Relaxed surfaces of MnCo2O6H (Pmn21)

Miller indices refer to the conventional cell with roughly a = 8.4 Å, b = 4.2 Å, c = 4.5 Å. A slab's termination, or an adsorbate's site, needn't be the most stable one. Unless it was free, the lattice is the bulk crystal's, which may come from another functional.

A (001) slab (12 Co, 6 H, 6 Mn and 36 O atoms, net moment 12 μB), relaxed in r2SCAN+rVV10 with the first 20 atoms held:
60
Lattice="4.1299 0 0 0 8.4624 0 0 0 27.1105" pbc="T T F"
O 1.994 1.391 11.67
O 2.062 4.231 11.746
O 1.994 7.072 11.67
H 2.91 4.231 12.334
Mn 0.989 0 12.38
Co 1.031 2.78 12.438
Co 1.031 5.683 12.438
O 0.037 4.231 13.102
O 0.052 1.391 13.175
O 0.052 7.071 13.175
O 2.136 2.841 13.935
O 2.136 5.622 13.935
O 2.068 0 14.011
H 1.22 0 14.599
Mn 3.141 4.231 14.646
Co 3.099 1.452 14.703
Co 3.099 7.011 14.703
O 4.093 0 15.367
O 4.078 2.84 15.441
O 4.078 5.622 15.441
O 1.713 1.434 7.023
O 1.799 4.231 7.007
H 2.765 4.231 6.973
O 1.713 7.028 7.023
Mn 0.991 0 7.844
Co 1.064 2.767 7.999
Co 1.064 5.696 7.999
O 0.036 4.231 8.519
O 4.104 1.413 8.609
O 4.104 7.049 8.609
O 2.144 2.847 9.416
O 2.144 5.615 9.416
O 2.054 0 9.472
H 1.188 0 10.063
Mn 3.176 4.231 10.081
Co 3.099 1.449 10.172
Co 3.099 7.014 10.172
O 4.104 0 10.821
O 4.089 2.835 10.9
O 4.089 5.627 10.9
O 2.009 1.404 16.21
O 2.009 7.058 16.21
O 2.052 4.231 16.28
H 2.887 4.231 16.873
Mn 1.063 0 16.975
Co 1.022 2.784 16.964
Co 1.022 5.678 16.964
O 0.051 1.39 17.676
O 0.015 4.231 17.653
O 0.051 7.073 17.676
O 2.046 2.826 18.504
O 2.046 5.636 18.504
O 2.078 0 18.577
Co 3.122 1.456 19.103
Co 3.122 7.006 19.103
Mn 3.139 4.231 19.182
H 0.719 0 20.02
O 3.811 2.814 20.037
O 3.811 5.649 20.037
O 3.881 0 20.078

A (011) slab (16 Co, 8 H, 8 Mn and 48 O atoms, net moment 16 μB), relaxed in r2SCAN+rVV10 with the first 32 atoms held:
80
Lattice="6.1301 0 0 0 8.4624 0 0 0 26.2109" pbc="T T F"
O 1.09 1.391 11.422
O 1.045 4.231 11.361
O 1.09 7.071 11.422
Mn 6.001 0 11.579
Co 6.016 2.78 11.648
Mn 2.878 4.231 11.643
Co 6.016 5.683 11.648
Co 2.948 1.452 11.651
Co 2.948 7.011 11.651
O 4.799 1.391 11.843
O 4.799 7.072 11.843
O 4.809 4.231 11.944
O 2.769 0 12.833
O 2.834 2.84 12.871
O 2.834 5.622 12.871
H 4.672 4.231 12.967
H 1.355 0 13.244
O 0.349 0 13.475
O 0.247 2.841 13.474
O 0.247 5.622 13.474
O 4.393 4.231 14.413
O 4.437 1.391 14.474
O 4.437 7.071 14.474
Mn 3.218 0 14.631
Co 0.166 1.452 14.703
Co 3.233 2.78 14.7
Mn 0.095 4.231 14.695
Co 3.233 5.683 14.7
Co 0.166 7.011 14.703
O 2.017 1.391 14.895
O 2.017 7.072 14.895
O 2.027 4.231 14.996
H 0.403 0 6.749
O 5.734 0 7.292
O 5.833 2.854 7.41
O 5.833 5.609 7.41
O 3.865 1.423 8.279
O 3.777 4.231 8.268
O 3.865 7.04 8.279
O 1.478 1.393 8.527
Mn 5.605 4.231 8.496
O 1.478 7.069 8.527
Mn 2.687 0 8.575
Co 5.743 1.466 8.551
Co 5.743 6.996 8.551
Co 2.7 2.786 8.677
Co 2.7 5.677 8.677
O 1.461 4.231 8.879
O 5.575 0 9.738
O 5.642 2.827 9.812
O 5.642 5.636 9.812
H 1.277 4.231 9.89
H 4.189 0 10.171
O 3.165 0 10.413
O 3.067 2.843 10.444
O 3.067 5.619 10.444
O 6.125 0 15.908
O 6.121 2.843 15.905
O 6.121 5.62 15.905
H 1.92 4.231 16.011
H 4.672 0 16.323
O 3.681 0 16.54
O 3.557 2.819 16.542
O 3.557 5.644 16.542
O 1.578 4.231 17.504
Mn 0.416 0 17.67
O 1.627 1.378 17.719
Co 0.429 2.756 17.665
Co 0.429 5.706 17.665
O 1.627 7.084 17.719
Co 3.492 1.429 17.804
Mn 3.398 4.231 17.834
Co 3.492 7.034 17.804
O 5.383 1.391 18.069
O 5.383 7.072 18.069
O 5.39 4.231 18.174
O 3.396 0 18.931
O 3.362 2.848 18.953
O 3.362 5.615 18.953
H 5.305 4.231 19.144

A (010) slab (12 Co, 6 H, 6 Mn and 36 O atoms, net moment 12 μB), relaxed in r2SCAN+rVV10:
60
Lattice="4.53 0 0 0 8.4624 0 0 0 28.3599" pbc="T T F"
H 1.201 0 7.316
O 1.95 0 7.924
O 1.772 2.88 8.037
O 1.772 5.583 8.037
Co 2.276 1.48 9.092
Mn 2.124 4.231 9.083
Co 2.276 6.983 9.092
O 0.689 1.393 10.037
O 3.081 2.856 9.974
O 3.081 5.607 9.974
O 0.689 7.07 10.037
O 2.947 0 10.053
O 0.708 4.231 10.114
Mn 4.5 0 11.071
Co 0.011 2.783 11.072
Co 0.011 5.68 11.072
H 2.199 0 11.261
O 1.6 0 12.118
O 3.801 1.405 12.063
O 3.869 4.231 12.117
O 3.801 7.058 12.063
O 1.548 2.835 12.158
O 1.548 5.627 12.158
H 4.462 4.231 12.969
Co 2.291 1.455 13.16
Mn 2.234 4.231 13.178
Co 2.291 7.007 13.16
O 3.026 2.839 14.133
O 3.026 5.624 14.133
O 2.956 0 14.159
O 0.761 1.393 14.226
O 0.691 4.231 14.201
O 0.761 7.07 14.226
Mn 4.499 0 15.182
Co 0.026 2.776 15.2
Co 0.026 5.686 15.2
H 2.197 0 15.391
O 1.604 0 16.243
O 3.813 1.396 16.202
O 3.865 4.231 16.242
O 3.813 7.066 16.202
O 1.536 2.827 16.297
O 1.536 5.636 16.297
H 4.464 4.231 17.099
Co 2.276 1.449 17.288
Mn 2.235 4.231 17.289
Co 2.276 7.014 17.288
O 2.973 0 18.246
O 2.954 2.838 18.323
O 0.682 4.231 18.307
O 2.954 5.624 18.323
O 0.816 1.375 18.386
O 0.816 7.087 18.386
Mn 4.389 0 19.277
Co 0.011 2.751 19.267
Co 0.011 5.711 19.267
O 4.037 1.351 20.323
O 4.037 7.111 20.323
O 4.215 4.231 20.436
H 3.466 4.231 21.044

A (012) slab (24 Co, 12 H, 12 Mn and 72 O atoms, net moment 24 μB), relaxed in r2SCAN+rVV10 with the first 56 atoms held:
120
Lattice="8.4624 0 0 0 9.4205 0 0 0 26.532" pbc="T T F"
O 1.391 7.172 11.112
O 7.072 7.172 11.112
O 0 2.49 11.214
O 2.841 2.586 11.18
O 5.622 2.586 11.18
O 4.231 7.195 11.211
H 0 1.464 11.322
Mn 0 5.949 11.252
Co 2.78 5.958 11.322
Co 5.683 5.958 11.322
O 4.231 4.768 11.426
O 0 9.413 11.391
O 2.84 9.365 11.448
O 5.622 9.365 11.448
O 1.391 4.745 11.498
O 7.071 4.745 11.498
H 4.231 7.656 12.134
Co 1.452 3.062 12.317
Mn 4.231 3.126 12.286
Co 7.011 3.062 12.317
O 1.391 1.372 13.098
O 7.072 1.372 13.098
Mn 0 0.15 13.238
O 4.231 1.396 13.197
O 0 6.112 13.2
O 2.841 6.207 13.166
O 5.622 6.207 13.166
Co 2.78 0.158 13.308
Co 5.683 0.158 13.308
H 0 5.085 13.308
O 0 3.614 13.377
O 2.84 3.565 13.434
O 5.622 3.565 13.434
O 4.231 8.389 13.412
O 1.391 8.366 13.484
O 7.071 8.366 13.484
H 4.231 1.857 14.12
Co 1.452 6.683 14.303
Mn 4.231 6.747 14.272
Co 7.011 6.683 14.303
O 1.391 4.993 15.084
O 7.072 4.993 15.084
O 0 0.312 15.186
O 2.841 0.408 15.152
O 5.622 0.408 15.152
Mn 0 3.771 15.224
O 4.231 5.017 15.183
Co 2.78 3.78 15.294
Co 5.683 3.78 15.294
H 0 8.706 15.294
O 4.231 2.589 15.398
O 0 7.235 15.363
O 2.84 7.186 15.42
O 5.622 7.186 15.42
O 1.391 2.567 15.47
O 7.071 2.567 15.47
H 0 3.867 6.833
O 1.45 9.109 6.876
O 7.013 9.109 6.876
O 4.231 9.238 6.974
O 0 4.795 7.105
Mn 0 8.075 7.242
O 2.849 4.714 7.264
O 5.614 4.714 7.264
O 4.231 6.939 7.406
Co 2.781 8.084 7.448
Co 5.681 8.084 7.448
H 4.231 0.606 7.541
O 1.433 6.848 7.481
O 7.029 6.848 7.481
Mn 4.231 5.282 8.22
Co 1.468 5.191 8.301
Co 6.994 5.191 8.301
O 1.389 3.423 8.878
O 7.073 3.423 8.878
O 4.231 3.555 9.211
O 0 8.27 9.219
O 2.847 8.378 9.207
O 5.615 8.378 9.207
Mn 0 2.305 9.314
H 0 7.254 9.324
O 1.404 1.084 9.424
O 7.059 1.084 9.424
O 4.231 1.174 9.376
Co 2.772 2.328 9.409
Co 5.691 2.328 9.409
O 0 5.706 9.378
O 2.829 5.702 9.467
O 5.633 5.702 9.467
H 4.231 4.052 10.112
Co 1.446 8.855 10.332
Co 7.016 8.855 10.332
Mn 4.231 8.971 10.283
H 4.231 5.421 16.096
Co 1.47 0.926 16.282
Co 6.992 0.926 16.282
Mn 4.231 1.001 16.305
O 0 4.03 17.139
O 2.804 4.026 17.103
O 5.658 4.026 17.103
Co 2.763 7.397 17.222
Co 5.7 7.397 17.222
Mn 0 7.459 17.19
O 1.409 8.658 17.161
O 7.054 8.658 17.161
O 4.231 8.664 17.305
O 0 1.369 17.427
O 2.844 1.4 17.355
O 5.618 1.4 17.355
H 0 2.346 17.512
O 4.231 6.255 17.586
O 1.379 6.343 17.759
O 7.083 6.343 17.759
Co 1.407 4.575 18.224
Co 7.055 4.575 18.224
H 4.231 9.058 18.195
Mn 4.231 4.528 18.282
O 0 4.624 19.326
O 2.795 4.609 19.35
O 5.667 4.609 19.35
